Crystal record: Hf6FeCo2N6 (Fmmm)

This crystal was built from Hf2CoN2 (I4/mmm; itself a constructed crystal) by replacing 33.3% of the Co by Fe in an ordered pattern.

How was it computed?
Structure relaxed by r2SCAN in the program VASP. Relaxed separately: PBEsol (VASP) and the machine-learned potential PET-OMat-S.

Computing times, on virtual CPUs of a shared Intel Xeon server
Method | k-points | One run
r2SCAN (VASP) | 8×8×8 | not given
r2SCAN (GPAW) | 8×8×8 | 86 min on 8 CPUs
PBEsol (VASP) | 8×8×8 | not given
MS1 (VASP) | 8×8×8 | not given
HSE06 (VASP) | 4×4×4 | not given
PET-OMat-S | n/a | under 1 s on 1 CPU
PBEsol+DMFT (w2dynamics) | 8×8×8 | not given
One run is the wall time to compute the 15-atom cell from scratch, at fixed geometry with those k-points, plus any analysis of its bands, orbitals and charges, which differs between methods. DMFT's k-points and times are for primitive cells, which can have fewer atoms, and one run covers its bands and all the iterations of its loop.

r2SCAN tends to overstate a metal's moments. The spins were started parallel, and another order may lie lower.

What does the calculation predict?
Method | Formation energy (eV/atom) | Spin moment per atom (μB) | Volume per atom (Å³) | Bulk modulus (GPa)
r2SCAN | −1.609 | 0.10 | 11.54 | n/a
PBEsol | −1.601 | 0.08 | 11.35 | n/a
PET-OMat-S | −1.433 | n/a | 11.72 | 239

It has no band gap in r2SCAN, and the states at the Fermi level are mainly Hf d, Fe d and Co d. Dynamical mean-field theory (PBEsol+DMFT in w2dynamics; U = 8.1 eV and J = 0.88 eV on Co d; U = 7.2 eV and J = 0.82 eV on Fe d; a static U of 6 eV on N p) describes the paramagnet at 600 K. Such results depend on U and J, and some true Mott insulators stay metals. The paramagnet is a metal whose quasiparticles are damped, so its mass enhancement is rough. It has a mass enhancement of 1.9 and no large unscreened d moment.

What is known of its stability?
At 0 K, PET-OMat-S finds no imaginary vibration in a supercell of 60 atoms. Its r2SCAN energy of mixing from Hf2CoN2 and Hf2FeN2 in the I4/mmm structure is +3 meV/atom.

Where are the atoms?
The crystal is orthorhombic (Fmmm). Its primitive cell in fractional coordinates:
a, b, c = 4.424, 6.298, 6.994 Å; α, β, γ = 83.62°, 108.44°, 110.56°
N 0.8331 0.3317 0.3346
N 0.1682 0.3364 0
N 0.4986 0.3317 0.6654
N 0.8318 0.6636 0
N 0.1669 0.6683 0.6654
N 0.5014 0.6683 0.3346
Fe 0 0 0
Co 0.3346 0 0.6693
Co 0.6654 0 0.3307
Hf 0.0221 0.7125 0.3316
Hf 0.356 0.7121 0
Hf 0.6904 0.7125 0.6684
Hf 0.644 0.2879 0
Hf 0.9779 0.2875 0.6684
Hf 0.3096 0.2875 0.3316